Relaxed structures from a DFT study of an S vacancy near the interface of h-BN on monolayer MoS2

They can include metastable forms and reference structures, such as a clean host or a free molecule. Learned potentials proposed many of the starting structures, and made any amorphous part.

A periodic cell (B126Mo26N126S51), relaxed in HSE06+D3(BJ):
329
Lattice="11.4384 0 0 0 19.8119 0 0 0 16.3476" pbc="T T T"
S 3.489 3.78 1.53
S 0.379 4.545 1.528
S 5.648 6.018 1.526
S 2.588 6.799 1.493
S 10.957 7.529 1.521
S 7.868 8.311 1.544
S 4.76 9.088 1.525
S 1.739 9.835 1.524
S 10.072 10.603 1.546
S 4.355 0.717 1.57
S 1.269 1.476 1.558
S 9.625 2.242 1.567
S 6.55 2.996 1.568
S 8.739 5.272 1.559
S 6.979 11.368 1.558
S 3.908 12.133 1.565
S 0.84 12.889 1.563
S 9.19 13.657 1.567
S 6.108 14.421 1.571
S 3.031 15.18 1.572
S 11.391 15.941 1.572
S 8.31 16.709 1.574
S 5.232 17.472 1.576
S 2.151 18.232 1.571
S 10.506 18.997 1.571
S 7.43 19.762 1.575
Mo 3.871 5.572 3.034
Mo 0.879 6.308 3.032
Mo 3.016 8.522 3.032
Mo 2.591 0.211 3.097
Mo 10.949 0.975 3.097
Mo 7.871 1.734 3.105
Mo 4.788 2.507 3.096
Mo 1.716 3.285 3.062
Mo 10.072 4.027 3.092
Mo 6.974 4.776 3.092
Mo 9.195 7.044 3.08
Mo 6.08 7.804 3.057
Mo 11.411 9.31 3.053
Mo 8.307 10.088 3.079
Mo 5.216 10.848 3.089
Mo 2.156 11.604 3.091
Mo 10.515 12.375 3.09
Mo 7.427 13.14 3.098
Mo 4.348 13.906 3.103
Mo 1.273 14.665 3.103
Mo 9.631 15.432 3.103
Mo 6.55 16.198 3.106
Mo 3.47 16.961 3.105
Mo 0.391 17.725 3.103
Mo 8.749 18.49 3.106
Mo 5.669 19.257 3.107
S 4.345 0.729 4.633
S 1.276 1.508 4.613
S 9.638 2.252 4.632
S 6.545 3.007 4.635
S 3.442 3.839 4.599
S 0.444 4.577 4.596
S 8.741 5.287 4.625
S 5.594 6.066 4.596
S 11.017 7.544 4.588
S 7.853 8.307 4.6
S 4.738 9.021 4.593
S 1.725 9.761 4.592
S 10.086 10.576 4.6
S 6.984 11.348 4.62
S 3.906 12.117 4.63
S 0.835 12.871 4.627
S 9.194 13.644 4.627
S 6.111 14.413 4.634
S 3.029 15.177 4.636
S 11.391 15.94 4.634
S 8.312 16.706 4.636
S 5.231 17.472 4.638
S 2.15 18.24 4.633
S 10.511 19.005 4.633
S 7.431 19.765 4.638
N 2.325 5.516 7.85
B 2.598 6.931 7.837
N 3.96 7.403 7.845
N 1.508 7.876 7.842
N 6.41 0.328 7.938
B 9.135 1.271 7.913
B 6.682 1.743 7.921
N 10.497 1.742 7.934
N 8.044 2.214 7.895
N 5.592 2.686 7.928
N 3.142 3.157 7.945
B 10.769 3.157 7.91
N 0.692 3.628 7.916
B 8.317 3.629 7.881
B 5.865 4.101 7.893
N 9.679 4.101 7.879
B 3.414 4.572 7.888
N 7.228 4.573 7.875
B 0.964 5.044 7.873
N 4.776 5.044 7.877
B 9.951 5.517 7.879
B 7.5 5.989 7.887
N 11.313 5.988 7.867
B 5.05 6.46 7.866
N 8.862 6.461 7.896
N 6.412 6.932 7.892
B 0.146 7.404 7.87
B 9.134 7.876 7.927
B 6.684 8.347 7.929
N 10.496 8.348 7.914
B 4.233 8.819 7.876
B 1.781 9.291 7.865
N 5.595 9.29 7.926
N 3.143 9.762 7.871
B 10.767 9.763 7.933
N 0.691 10.234 7.901
B 3.416 11.177 7.894
B 0.963 11.649 7.906
N 4.778 11.648 7.929
N 2.325 12.12 7.887
N 11.312 12.592 7.931
B 5.05 13.063 7.927
B 2.598 13.536 7.891
B 0.146 14.007 7.913
N 3.96 14.007 7.898
N 1.508 14.48 7.893
B 9.134 14.478 7.937
B 6.683 14.95 7.926
N 10.495 14.95 7.918
B 4.232 15.423 7.911
N 8.044 15.422 7.921
B 1.781 15.895 7.916
N 5.594 15.895 7.915
N 3.143 16.367 7.926
B 10.769 16.366 7.917
N 0.692 16.838 7.932
B 8.317 16.837 7.907
B 5.865 17.31 7.925
N 9.68 17.309 7.911
N 7.227 17.782 7.91
B 9.953 18.725 7.927
B 7.5 19.197 7.917
N 8.863 19.668 7.915
B 2.598 0.328 8.005
B 0.148 0.799 7.969
N 3.959 0.8 8
N 1.509 1.271 7.998
B 4.231 2.214 7.963
B 1.781 2.685 7.956
N 8.045 8.819 7.965
B 8.317 10.234 7.987
B 5.867 10.705 7.954
N 9.678 10.706 7.981
N 7.228 11.176 7.996
B 9.95 12.12 7.967
B 7.5 12.591 7.979
N 8.861 13.063 7.976
N 6.411 13.534 7.95
B 3.415 17.782 7.964
B 0.965 18.253 7.967
N 4.776 18.254 7.96
N 2.326 18.725 7.996
N 11.314 19.196 7.965
B 5.048 19.669 7.97
B 3.143 3.158 11.248
B 0.692 3.63 11.246
N 5.866 4.102 11.246
B 9.679 4.102 11.247
N 3.415 4.574 11.24
B 7.228 4.573 11.246
N 0.964 5.045 11.238
B 4.777 5.045 11.24
B 2.326 5.517 11.236
N 9.951 5.517 11.241
N 7.5 5.988 11.242
B 11.313 5.989 11.238
N 5.049 6.46 11.237
B 8.862 6.46 11.241
N 2.598 6.932 11.232
B 6.411 6.932 11.239
N 0.147 7.404 11.236
B 3.96 7.404 11.235
B 1.509 7.875 11.235
N 9.134 7.875 11.241
N 6.683 8.347 11.241
B 10.496 8.347 11.24
N 4.232 8.819 11.238
B 8.045 8.819 11.243
N 1.781 9.29 11.238
B 5.594 9.29 11.242
B 3.143 9.762 11.241
N 10.768 9.762 11.244
B 0.692 10.234 11.244
N 8.317 10.234 11.248
N 5.866 10.706 11.249
B 9.679 10.706 11.25
N 3.415 11.177 11.249
N 2.598 0.328 11.263
B 6.411 0.328 11.265
N 0.147 0.8 11.262
B 3.96 0.8 11.261
B 1.509 1.271 11.258
N 9.134 1.271 11.261
N 6.683 1.743 11.259
B 10.496 1.743 11.258
N 4.232 2.215 11.254
B 8.045 2.215 11.257
N 1.781 2.687 11.25
B 5.594 2.687 11.253
N 10.768 3.158 11.25
N 8.317 3.63 11.251
B 7.228 11.177 11.252
N 0.964 11.649 11.252
B 4.777 11.649 11.253
B 2.326 12.121 11.254
N 9.951 12.121 11.256
N 7.5 12.593 11.259
B 11.313 12.592 11.257
N 5.049 13.064 11.261
B 8.862 13.064 11.261
N 2.598 13.536 11.262
B 6.411 13.536 11.263
N 0.147 14.008 11.264
B 3.96 14.008 11.264
B 1.509 14.479 11.265
N 9.134 14.48 11.267
N 6.683 14.951 11.268
B 10.496 14.951 11.267
N 4.232 15.423 11.269
B 8.045 15.423 11.269
N 1.781 15.894 11.269
B 5.594 15.894 11.27
B 3.143 16.366 11.27
N 10.768 16.366 11.27
B 0.692 16.838 11.27
N 8.317 16.838 11.271
N 5.866 17.309 11.271
B 9.679 17.31 11.271
N 3.415 17.781 11.27
B 7.228 17.781 11.271
N 0.964 18.253 11.269
B 4.777 18.253 11.27
B 2.326 18.725 11.268
N 9.951 18.725 11.269
N 7.5 19.196 11.269
B 11.313 19.196 11.267
N 5.049 19.668 11.266
B 8.862 19.668 11.267
B 2.598 0.328 14.525
N 3.959 0.8 14.53
N 1.509 1.27 14.52
B 4.231 2.214 14.547
B 1.78 2.685 14.536
N 3.142 3.157 14.538
B 6.684 8.347 14.548
N 8.045 8.819 14.521
N 5.595 9.29 14.55
B 10.767 9.763 14.547
B 8.317 10.234 14.51
B 5.867 10.705 14.545
N 9.678 10.706 14.517
N 7.228 11.177 14.515
B 9.95 12.12 14.549
B 7.5 12.591 14.548
N 2.326 18.725 14.546
N 6.41 0.328 14.602
B 0.148 0.799 14.558
B 9.135 1.271 14.618
B 6.682 1.743 14.607
N 10.497 1.742 14.588
N 8.044 2.214 14.63
N 5.592 2.686 14.586
B 10.769 3.157 14.591
N 0.691 3.628 14.565
B 8.317 3.63 14.628
B 5.865 4.101 14.602
N 9.679 4.101 14.621
B 3.414 4.572 14.572
N 7.227 4.574 14.625
B 0.963 5.044 14.583
N 4.776 5.044 14.592
N 2.325 5.515 14.584
B 9.951 5.517 14.605
B 7.5 5.989 14.601
N 11.313 5.988 14.596
B 5.049 6.46 14.592
N 8.862 6.461 14.592
B 2.598 6.931 14.598
N 6.411 6.932 14.582
B 0.146 7.404 14.585
N 3.96 7.403 14.594
N 1.508 7.876 14.596
B 9.134 7.876 14.554
N 10.495 8.348 14.555
B 4.233 8.819 14.582
B 1.78 9.291 14.594
N 3.143 9.762 14.597
N 0.69 10.234 14.578
B 3.416 11.177 14.603
B 0.963 11.649 14.598
N 4.778 11.648 14.583
N 2.325 12.12 14.625
N 11.311 12.592 14.589
B 5.05 13.063 14.603
N 8.861 13.063 14.555
B 2.598 13.535 14.638
N 6.411 13.534 14.586
B 0.146 14.007 14.62
N 3.96 14.007 14.638
N 1.508 14.479 14.643
B 9.133 14.478 14.603
B 6.683 14.95 14.617
N 10.495 14.95 14.623
B 4.232 15.423 14.633
N 8.044 15.421 14.625
B 1.781 15.895 14.627
N 5.594 15.894 14.632
N 3.143 16.367 14.62
B 10.769 16.366 14.628
N 0.692 16.838 14.613
B 8.317 16.837 14.641
B 5.865 17.31 14.623
N 9.679 17.309 14.636
B 3.415 17.782 14.582
N 7.227 17.782 14.639
B 0.965 18.253 14.576
N 4.776 18.254 14.587
B 9.952 18.725 14.617
B 7.5 19.197 14.628
N 11.314 19.196 14.576
B 5.048 19.669 14.571
N 8.862 19.668 14.628

A periodic cell (B126Mo26N126S51), relaxed in HSE06+D3(BJ):
329
Lattice="11.4384 0 0 0 19.8119 0 0 0 16.3476" pbc="T T T"
S 5.712 0.065 1.533
S 2.636 0.829 1.533
S 10.995 1.589 1.527
S 7.908 2.365 1.533
S 1.763 3.888 1.533
S 10.108 4.644 1.531
S 0.866 6.924 1.54
S 10.546 12.985 1.546
S 7.47 13.753 1.536
S 4.399 14.508 1.538
S 1.318 15.28 1.538
S 9.674 16.049 1.531
S 6.593 16.813 1.529
S 3.516 17.577 1.531
S 0.437 18.343 1.529
S 8.793 19.108 1.528
S 4.838 3.144 1.553
S 7.005 5.475 1.567
S 4.007 6.213 1.569
S 9.158 7.703 1.569
S 3.142 9.18 1.577
S 11.416 9.944 1.565
S 8.301 10.658 1.572
S 5.289 11.398 1.573
S 2.21 12.212 1.566
Mo 0.874 0.314 3.06
Mo 9.232 1.082 3.059
Mo 6.154 1.847 3.068
Mo 3.074 2.611 3.069
Mo 11.434 3.37 3.061
Mo 8.351 4.144 3.069
Mo 5.279 4.922 3.103
Mo 2.197 5.663 3.073
Mo 10.538 6.413 3.073
Mo 7.435 7.208 3.132
Mo 4.442 7.945 3.134
Mo 1.32 8.681 3.086
Mo 9.644 9.441 3.109
Mo 6.58 10.158 3.134
Mo 3.536 10.946 3.112
Mo 0.431 11.725 3.087
Mo 8.779 12.485 3.077
Mo 5.72 13.24 3.075
Mo 2.64 14.012 3.076
Mo 10.99 14.777 3.068
Mo 7.912 15.542 3.063
Mo 4.836 16.301 3.063
Mo 1.755 17.069 3.063
Mo 10.113 17.835 3.06
Mo 7.033 18.598 3.06
Mo 3.954 19.362 3.063
S 5.714 0.057 4.595
S 2.631 0.822 4.595
S 10.994 1.586 4.59
S 7.918 2.353 4.596
S 4.831 3.113 4.608
S 1.751 3.878 4.599
S 10.114 4.632 4.598
S 7.052 5.416 4.636
S 3.942 6.181 4.638
S 0.864 6.908 4.607
S 9.212 7.655 4.639
S 3.081 9.165 4.645
S 11.43 9.948 4.621
S 8.323 10.724 4.641
S 5.303 11.471 4.641
S 2.197 12.24 4.619
S 10.542 13.005 4.607
S 7.472 13.769 4.601
S 4.403 14.525 4.602
S 1.314 15.293 4.599
S 9.671 16.057 4.594
S 6.594 16.817 4.593
S 3.516 17.578 4.593
S 0.435 18.345 4.591
S 8.795 19.108 4.59
S 6.152 8.435 4.672
B 4.641 0.058 7.929
N 8.452 0.059 7.932
B 2.189 0.529 7.889
N 3.551 1.001 7.926
B 11.175 1.002 7.889
N 1.099 1.473 7.882
N 10.085 1.945 7.921
B 3.823 2.415 7.945
B 1.372 2.888 7.891
N 2.734 3.359 7.914
B 10.357 3.36 7.915
N 0.281 3.831 7.886
N 9.268 4.303 7.938
B 3.006 4.774 7.914
B 0.554 5.246 7.885
N 4.367 5.245 7.941
N 1.916 5.718 7.888
B 9.541 5.717 7.917
B 7.09 6.188 7.944
N 10.902 6.19 7.891
B 4.639 6.661 7.928
N 8.451 6.661 7.925
B 2.188 7.134 7.907
N 6 7.132 7.93
N 3.55 7.605 7.917
B 11.176 7.605 7.911
N 1.099 8.078 7.92
B 8.725 8.076 7.918
B 6.273 8.548 7.915
N 10.087 8.549 7.926
B 3.822 9.021 7.933
N 7.635 9.02 7.915
N 5.183 9.492 7.922
B 7.908 10.435 7.923
B 5.456 10.908 7.924
N 6.818 11.378 7.913
N 4.366 11.851 7.946
B 7.091 12.793 7.905
B 4.638 13.265 7.924
N 8.453 13.264 7.919
N 6 13.737 7.89
N 3.549 14.209 7.935
B 8.725 14.68 7.902
B 6.273 15.152 7.875
N 10.087 15.151 7.92
B 3.822 15.623 7.899
N 7.636 15.623 7.87
B 1.371 16.094 7.912
N 5.184 16.096 7.872
N 2.732 16.567 7.893
B 10.358 16.566 7.893
N 0.282 17.038 7.888
B 7.908 17.039 7.878
B 5.457 17.511 7.884
N 9.269 17.511 7.88
B 3.006 17.982 7.882
N 6.819 17.984 7.892
B 0.554 18.454 7.872
N 4.368 18.455 7.895
N 1.916 18.926 7.872
B 9.541 18.927 7.894
B 7.091 19.399 7.931
N 10.903 19.398 7.878
N 6.002 0.529 7.963
B 8.724 1.473 7.951
B 6.274 1.944 7.987
N 7.635 2.416 7.99
N 5.184 2.887 7.987
B 7.907 3.83 7.973
B 5.456 4.301 7.973
N 6.817 4.773 7.978
B 1.371 9.493 7.961
N 2.733 9.965 7.965
B 10.36 9.964 7.957
N 0.282 10.436 7.989
N 9.27 10.907 7.952
B 3.004 11.38 7.976
B 0.554 11.851 8.002
N 1.915 12.322 8.004
B 9.543 12.322 7.957
N 10.904 12.793 7.991
B 2.187 13.737 7.971
B 11.176 14.208 7.961
N 1.098 14.68 7.961
N 4.64 0.058 11.243
B 8.453 0.058 11.242
N 2.188 0.53 11.243
B 6.002 0.53 11.244
B 3.55 1.001 11.245
N 11.176 1.001 11.243
B 1.099 1.473 11.245
N 8.725 1.473 11.246
N 6.274 1.945 11.249
B 10.087 1.945 11.247
B 10.087 15.153 11.249
N 3.823 15.625 11.248
B 7.636 15.624 11.248
N 1.372 16.096 11.245
B 5.184 16.096 11.247
B 2.733 16.568 11.245
N 10.359 16.568 11.243
B 0.282 17.04 11.242
N 7.908 17.04 11.243
N 5.457 17.511 11.242
B 9.27 17.511 11.242
N 3.006 17.983 11.241
B 6.819 17.983 11.242
N 0.555 18.455 11.24
B 4.367 18.455 11.242
B 1.916 18.927 11.241
N 9.542 18.926 11.24
N 7.091 19.398 11.242
B 10.904 19.398 11.241
N 3.823 2.417 11.251
B 7.636 2.417 11.251
N 1.371 2.888 11.251
B 5.184 2.888 11.254
B 2.733 3.36 11.255
N 10.359 3.36 11.253
B 0.282 3.832 11.255
N 7.908 3.832 11.258
N 5.457 4.304 11.262
B 9.27 4.303 11.259
N 3.006 4.775 11.263
B 6.819 4.775 11.265
N 0.555 5.247 11.262
B 4.367 5.247 11.267
B 1.916 5.718 11.266
N 9.542 5.719 11.266
N 7.091 6.191 11.273
B 10.904 6.19 11.267
N 4.64 6.662 11.275
B 8.453 6.662 11.272
N 2.189 7.134 11.272
B 6.002 7.134 11.277
B 3.551 7.605 11.275
N 11.176 7.605 11.271
B 1.099 8.077 11.272
N 8.725 8.077 11.276
N 6.274 8.549 11.28
B 10.087 8.549 11.273
N 3.823 9.02 11.277
B 7.636 9.021 11.278
N 1.372 9.492 11.272
B 5.185 9.492 11.278
B 2.733 9.964 11.273
N 10.359 9.964 11.272
B 0.282 10.436 11.27
N 7.908 10.436 11.275
N 5.457 10.907 11.274
B 9.27 10.907 11.27
N 3.006 11.379 11.269
B 6.819 11.379 11.271
N 0.555 11.851 11.264
B 4.367 11.851 11.268
B 1.916 12.323 11.263
N 9.542 12.322 11.263
N 7.091 12.794 11.263
B 10.904 12.794 11.26
N 4.64 13.266 11.261
B 8.453 13.266 11.259
N 2.189 13.738 11.256
B 6.002 13.738 11.258
B 3.55 14.209 11.255
N 11.176 14.21 11.253
B 1.099 14.681 11.251
N 8.725 14.681 11.251
N 6.274 15.153 11.25
N 8.452 0.059 14.545
N 6.002 0.53 14.519
B 8.724 1.474 14.533
B 6.274 1.945 14.508
N 7.635 2.417 14.505
N 5.185 2.888 14.522
B 7.907 3.831 14.542
B 0.555 11.851 14.527
N 1.916 12.323 14.524
N 10.904 12.793 14.524
B 2.188 13.737 14.538
B 11.176 14.208 14.537
N 1.098 14.68 14.534
B 7.091 19.399 14.547
B 4.641 0.059 14.553
B 2.189 0.53 14.592
N 3.551 1.001 14.559
B 11.175 1.002 14.591
N 1.099 1.473 14.601
N 10.085 1.946 14.563
B 3.824 2.416 14.554
B 1.372 2.888 14.603
N 2.734 3.359 14.589
B 10.358 3.36 14.582
N 0.281 3.831 14.615
B 5.457 4.302 14.56
N 9.268 4.303 14.573
B 3.006 4.774 14.611
N 6.818 4.774 14.565
B 0.554 5.246 14.631
N 4.368 5.246 14.604
N 1.916 5.718 14.639
B 9.541 5.718 14.613
B 7.09 6.189 14.623
N 10.903 6.19 14.634
B 4.639 6.661 14.642
N 8.452 6.661 14.632
B 2.188 7.134 14.635
N 3.55 7.606 14.646
B 11.176 7.606 14.627
N 1.099 8.078 14.618
B 8.725 8.077 14.647
N 10.087 8.55 14.625
B 3.822 9.022 14.64
B 1.371 9.493 14.585
N 2.733 9.965 14.593
B 10.36 9.965 14.59
N 0.283 10.436 14.551
B 7.909 10.436 14.642
B 5.456 10.908 14.644
N 9.271 10.908 14.597
B 3.005 11.38 14.571
N 6.819 11.38 14.645
N 4.366 11.852 14.603
B 9.543 12.322 14.569
B 7.091 12.795 14.622
B 4.638 13.267 14.598
N 8.454 13.265 14.594
N 6.001 13.738 14.622
N 3.549 14.209 14.57
B 8.725 14.681 14.594
B 6.274 15.153 14.621
N 10.087 15.152 14.569
B 3.822 15.624 14.592
N 7.636 15.624 14.619
B 1.371 16.095 14.572
N 5.184 16.097 14.615
N 2.732 16.567 14.59
B 10.359 16.567 14.588
N 0.282 17.039 14.591
B 7.908 17.04 14.603
B 5.457 17.512 14.597
N 9.269 17.512 14.597
B 3.006 17.983 14.597
N 6.819 17.985 14.587
B 0.554 18.455 14.605
N 4.368 18.456 14.584
N 1.917 18.927 14.605
B 9.541 18.928 14.582
N 10.903 19.399 14.598
N 6.001 7.133 14.663
B 6.274 8.549 14.675
N 7.636 9.021 14.669
N 5.184 9.493 14.669

A periodic cell (B126Mo26N126S51, charge -1, net moment 1 μB), relaxed in HSE06+D3(BJ):
329
Lattice="11.4384 0 0 0 19.8119 0 0 0 16.3476" pbc="T T T"
S 3.329 2.957 1.52
S 0.243 3.722 1.517
S 8.612 4.495 1.545
S 5.557 5.252 1.496
S 2.448 6.006 1.491
S 10.784 6.791 1.492
S 7.727 7.55 1.534
S 4.626 8.306 1.525
S 1.587 9.057 1.526
S 9.921 9.835 1.544
S 1.126 0.682 1.564
S 9.486 1.448 1.562
S 6.41 2.207 1.56
S 6.83 10.588 1.558
S 3.76 11.347 1.569
S 0.689 12.105 1.567
S 9.036 12.873 1.57
S 5.954 13.636 1.575
S 2.879 14.396 1.577
S 11.243 15.156 1.578
S 8.159 15.925 1.579
S 5.078 16.688 1.579
S 2.003 17.445 1.576
S 10.364 18.209 1.575
S 7.284 18.975 1.576
S 4.205 19.733 1.568
Mo 3.799 4.781 2.99
Mo 0.678 5.553 2.987
Mo 2.874 7.737 3.03
Mo 10.806 0.182 3.099
Mo 7.729 0.947 3.099
Mo 4.645 1.713 3.084
Mo 1.572 2.482 3.074
Mo 9.933 3.239 3.077
Mo 6.848 4 3.074
Mo 9.052 6.281 3.064
Mo 5.956 7.031 3.053
Mo 11.254 8.546 3.054
Mo 8.162 9.316 3.077
Mo 5.071 10.064 3.088
Mo 2.007 10.82 3.091
Mo 10.362 11.597 3.092
Mo 7.275 12.357 3.1
Mo 4.197 13.121 3.107
Mo 1.122 13.88 3.107
Mo 9.479 14.648 3.107
Mo 6.398 15.414 3.11
Mo 3.319 16.176 3.111
Mo 0.244 16.938 3.109
Mo 8.603 17.704 3.109
Mo 5.521 18.47 3.108
Mo 2.444 19.23 3.102
S 1.13 0.71 4.621
S 9.494 1.471 4.625
S 6.403 2.229 4.617
S 3.323 3.06 4.58
S 0.29 3.811 4.577
S 8.609 4.512 4.606
S 5.483 5.286 4.591
S 10.857 6.781 4.587
S 7.72 7.535 4.596
S 4.601 8.233 4.593
S 1.576 8.977 4.594
S 9.933 9.804 4.603
S 6.835 10.563 4.622
S 3.758 11.327 4.63
S 0.685 12.084 4.629
S 9.04 12.858 4.631
S 5.957 13.627 4.638
S 2.878 14.391 4.64
S 11.243 15.153 4.639
S 8.161 15.924 4.64
S 5.078 16.691 4.641
S 2.003 17.454 4.64
S 10.366 18.219 4.637
S 7.285 18.986 4.636
S 4.201 19.757 4.632
B 5.092 0.095 7.911
N 8.905 0.093 7.907
B 2.642 0.567 7.92
N 6.454 0.566 7.904
B 0.191 1.038 7.919
N 4.003 1.039 7.927
N 1.553 1.51 7.942
B 9.178 1.509 7.895
B 6.726 1.982 7.897
N 10.54 1.981 7.918
B 4.275 2.454 7.939
N 8.088 2.453 7.889
N 5.636 2.926 7.923
B 10.813 3.396 7.927
B 8.361 3.868 7.89
B 5.909 4.341 7.917
N 9.724 4.339 7.91
B 3.458 4.811 7.943
N 7.271 4.812 7.895
B 1.007 5.282 7.936
N 4.819 5.284 7.939
N 2.369 5.754 7.923
B 9.995 5.754 7.903
B 7.543 6.226 7.881
N 11.357 6.225 7.928
B 5.091 6.698 7.911
N 8.906 6.698 7.879
B 2.641 7.169 7.916
N 6.453 7.17 7.886
B 0.19 7.64 7.906
N 4.002 7.641 7.917
N 1.551 8.113 7.914
B 9.178 8.113 7.876
B 6.726 8.585 7.879
N 10.539 8.585 7.889
B 4.275 9.056 7.894
N 8.088 9.058 7.877
B 1.823 9.527 7.892
N 5.637 9.529 7.891
N 3.186 10 7.889
B 10.811 10 7.894
N 0.734 10.472 7.892
B 8.361 10.473 7.91
B 5.91 10.944 7.915
N 9.722 10.945 7.919
B 3.459 11.415 7.894
N 7.272 11.417 7.944
B 1.006 11.888 7.901
N 4.821 11.887 7.923
N 2.369 12.359 7.898
N 11.355 12.832 7.94
B 2.642 13.774 7.913
B 0.189 14.246 7.947
N 4.004 14.245 7.939
N 1.551 14.718 7.923
B 4.276 15.66 7.941
B 1.824 16.132 7.914
N 3.186 16.603 7.912
N 0.734 17.075 7.919
B 5.909 17.546 7.949
B 3.459 18.019 7.906
B 1.007 18.491 7.906
N 4.82 18.49 7.917
N 2.369 18.963 7.9
B 9.994 18.962 7.921
B 7.543 19.433 7.916
N 11.356 19.434 7.911
B 1.825 2.925 7.957
N 3.186 3.397 7.968
N 0.736 3.868 7.96
B 9.994 12.36 7.953
B 7.544 12.831 7.986
B 5.094 13.302 7.953
N 8.905 13.303 8.004
N 6.455 13.774 8.002
B 9.177 14.717 8.009
B 6.727 15.188 8.005
N 10.538 15.189 7.985
N 8.088 15.66 8.024
N 5.638 16.131 7.977
B 10.81 16.604 7.955
B 8.36 17.075 7.982
N 9.721 17.547 7.961
N 7.271 18.018 7.957
N 4.276 2.454 11.248
N 1.825 2.925 11.243
B 5.638 2.926 11.247
B 3.187 3.397 11.241
N 10.812 3.397 11.243
B 0.735 3.869 11.239
N 8.361 3.869 11.244
N 5.91 4.34 11.241
B 9.723 4.341 11.241
N 3.459 4.812 11.234
B 7.272 4.812 11.241
N 1.008 5.284 11.232
B 4.821 5.284 11.236
B 2.369 5.756 11.233
N 9.995 5.756 11.237
N 7.544 6.228 11.239
B 11.357 6.227 11.235
N 5.093 6.699 11.236
B 8.906 6.699 11.239
N 2.642 7.171 11.232
B 6.455 7.171 11.239
N 0.191 7.643 11.236
B 4.004 7.643 11.236
B 1.552 8.114 11.237
N 9.178 8.114 11.242
N 6.727 8.586 11.244
B 10.54 8.586 11.242
N 4.276 9.058 11.242
B 8.089 9.057 11.246
N 1.825 9.53 11.244
B 5.638 9.529 11.247
B 3.187 10.001 11.247
N 10.812 10.001 11.249
N 5.093 0.095 11.263
B 8.906 0.096 11.264
N 2.642 0.567 11.259
B 6.455 0.567 11.261
N 0.191 1.039 11.257
B 4.004 1.039 11.257
B 1.552 1.511 11.253
N 9.178 1.51 11.256
N 6.727 1.982 11.254
B 10.54 1.982 11.252
B 8.089 2.454 11.251
B 0.736 10.473 11.251
N 8.361 10.473 11.253
N 5.91 10.945 11.255
B 9.723 10.944 11.255
N 3.459 11.416 11.257
B 7.272 11.416 11.258
N 1.008 11.888 11.259
B 4.821 11.888 11.26
B 2.37 12.36 11.261
N 9.995 12.36 11.262
N 7.544 12.831 11.265
B 11.357 12.831 11.264
N 5.093 13.303 11.267
B 8.906 13.303 11.267
N 2.642 13.775 11.268
B 6.455 13.775 11.269
N 0.191 14.247 11.27
B 4.004 14.246 11.27
B 1.552 14.718 11.271
N 9.178 14.718 11.271
N 6.727 15.19 11.273
B 10.54 15.19 11.271
N 4.276 15.662 11.273
B 8.089 15.662 11.273
N 1.825 16.134 11.273
B 5.638 16.134 11.273
B 3.187 16.605 11.272
N 10.812 16.605 11.273
B 0.736 17.077 11.272
N 8.361 17.077 11.273
N 5.91 17.549 11.272
B 9.723 17.549 11.271
N 3.459 18.02 11.27
B 7.272 18.021 11.271
N 1.008 18.492 11.269
B 4.821 18.492 11.269
B 2.37 18.964 11.266
N 9.995 18.964 11.268
N 7.544 19.436 11.266
B 11.357 19.436 11.265
B 1.826 2.928 14.524
N 3.187 3.399 14.502
N 0.737 3.87 14.504
B 3.459 4.814 14.495
B 1.009 5.285 14.497
N 4.82 5.285 14.52
N 2.37 5.756 14.473
N 11.358 6.228 14.526
B 2.642 7.17 14.523
N 4.003 7.643 14.546
N 1.553 8.114 14.549
B 7.545 12.833 14.547
N 8.906 13.305 14.533
N 6.456 13.776 14.542
B 9.178 14.72 14.538
B 6.728 15.191 14.546
N 8.089 15.663 14.529
B 5.093 0.098 14.622
N 8.906 0.096 14.625
B 2.642 0.57 14.606
N 6.455 0.568 14.625
B 0.192 1.041 14.601
N 4.004 1.041 14.595
N 1.554 1.513 14.571
B 9.179 1.512 14.623
B 6.727 1.985 14.617
N 10.541 1.984 14.592
B 4.275 2.457 14.56
N 8.089 2.456 14.62
N 5.637 2.928 14.576
B 10.815 3.399 14.56
B 8.362 3.871 14.602
B 5.909 4.343 14.565
N 9.725 4.342 14.573
N 7.272 4.814 14.589
B 9.997 5.756 14.568
B 7.544 6.229 14.597
B 5.092 6.7 14.553
N 8.907 6.7 14.597
N 6.454 7.172 14.591
B 0.192 7.642 14.558
B 9.179 8.115 14.606
B 6.727 8.586 14.607
N 10.541 8.586 14.592
B 4.276 9.057 14.592
N 8.089 9.059 14.613
B 1.825 9.528 14.598
N 5.638 9.53 14.604
N 3.187 10.001 14.608
B 10.812 10.002 14.603
N 0.736 10.474 14.611
B 8.362 10.474 14.594
B 5.911 10.945 14.598
N 9.723 10.947 14.588
B 3.46 11.416 14.623
N 7.273 11.418 14.574
B 1.008 11.889 14.62
N 4.822 11.889 14.602
N 2.37 12.361 14.631
B 9.995 12.362 14.572
N 11.356 12.834 14.592
B 5.095 13.304 14.586
B 2.643 13.776 14.628
B 0.19 14.248 14.597
N 4.005 14.247 14.608
N 1.552 14.72 14.625
N 10.539 15.192 14.565
B 4.277 15.662 14.61
B 1.825 16.135 14.637
N 5.639 16.134 14.576
N 3.187 16.606 14.64
B 10.811 16.606 14.595
N 0.735 17.078 14.631
B 8.361 17.077 14.568
B 5.91 17.549 14.599
N 9.722 17.549 14.587
B 3.459 18.022 14.64
N 7.272 18.02 14.589
B 1.008 18.494 14.637
N 4.821 18.493 14.626
N 2.37 18.966 14.641
B 9.995 18.965 14.618
B 7.544 19.436 14.62
N 11.357 19.437 14.626
